Relaxed crystal structures

GeTe2 (Fdd2), relaxed in r2SCAN+rVV10:
{"group": "Fdd2", "cell": {"a": 13.406, "b": 25.676, "c": 7.635}, "sites": [["Ge", "8a", 0, 0, 0], ["Ge", "16b", 0.1211, 0.1392, -0.0138], ["Te", "16b", 0.0498, 0.074, 0.2166], ["Te", "16b", 0.0564, 0.1287, 0.6681], ["Te", "16b", 0.081, 0.2322, 0.0934]]}

SiSe2 (Fdd2), no spin, relaxed in r2SCAN+rVV10:
{"group": "Fdd2", "cell": {"a": 12.02, "b": 23.095, "c": 7.149}, "sites": [["Si", "8a", 0, 0, 0], ["Si", "16b", 0.1273, 0.1369, -0.0105], ["Se", "16b", 0.0508, 0.0733, 0.199], ["Se", "16b", 0.0624, 0.1282, 0.6892], ["Se", "16b", 0.0892, 0.228, 0.0935]]}
